Relaxed crystal structures

Zr4Ag3 (I4/mmm), relaxed in r2SCAN:
{"group": "I4/mmm", "cell": {"a": 3.385, "c": 25.186}, "sites": [["Ag", "2a", 0, 0, 0], ["Zr", "4e", 0, 0, 0.4263], ["Zr", "4e", 0, 0, 0.1526], ["Ag", "4e", 0, 0, 0.2803]]}

Hf4Ag3 (I4/mmm), relaxed in r2SCAN:
{"group": "I4/mmm", "cell": {"a": 3.315, "c": 25.304}, "sites": [["Ag", "2a", 0, 0, 0], ["Hf", "4e", 0, 0, 0.4258], ["Hf", "4e", 0, 0, 0.1514], ["Ag", "4e", 0, 0, 0.2812]]}

Hf2Ti2Ag3 (I4/mmm), no spin, relaxed in r2SCAN:
{"group": "I4/mmm", "cell": {"a": 3.221, "c": 24.851}, "sites": [["Ag", "2a", 0, 0, 0], ["Hf", "4e", 0, 0, 0.4212], ["Ti", "4e", 0, 0, 0.1528], ["Ag", "4e", 0, 0, 0.2836]]}

Hf2Ti2Ag3 (I4/mmm), relaxed in r2SCAN:
{"group": "I4/mmm", "cell": {"a": 3.057, "c": 27.814}, "sites": [["Ag", "2a", 0, 0, 0], ["Ti", "4e", 0, 0, 0.4314], ["Hf", "4e", 0, 0, 0.139], ["Ag", "4e", 0, 0, 0.2845]]}

HfAg (P4/nmm), no spin, relaxed in r2SCAN:
{"group": "P4/nmm", "origin": 2, "cell": {"a": 3.111, "c": 8.145}, "sites": [["Ag", "2c", 0.25, 0.25, 0.1151], ["Hf", "2c", 0.25, 0.25, 0.6283]]}

Zr6Ag5 (I4/mmm), relaxed in r2SCAN:
{"group": "I4/mmm", "cell": {"a": 3.293, "c": 41.723}, "sites": [["Ag", "2a", 0, 0, 0], ["Ag", "4e", 0, 0, 0.4616], ["Zr", "4e", 0, 0, 0.0831], ["Zr", "4e", 0, 0, 0.3673], ["Ag", "4e", 0, 0, 0.1788], ["Zr", "4e", 0, 0, 0.2749]]}

Hf2Zr2Ag5 (I4/mmm), no spin, relaxed in r2SCAN:
{"group": "I4/mmm", "cell": {"a": 3.22, "c": 34.246}, "sites": [["Ag", "2a", 0, 0, 0], ["Hf", "4e", 0, 0, 0.4433], ["Zr", "4e", 0, 0, 0.1173], ["Ag", "4e", 0, 0, 0.3244], ["Ag", "4e", 0, 0, 0.2252]]}

Hf2Ag7 (I4/mmm), relaxed in r2SCAN:
{"group": "I4/mmm", "cell": {"a": 3.108, "c": 34.291}, "sites": [["Ag", "2a", 0, 0, 0], ["Ag", "4e", 0, 0, 0.4471], ["Ag", "4e", 0, 0, 0.106], ["Ag", "4e", 0, 0, 0.3405], ["Hf", "4e", 0, 0, 0.2194]]}
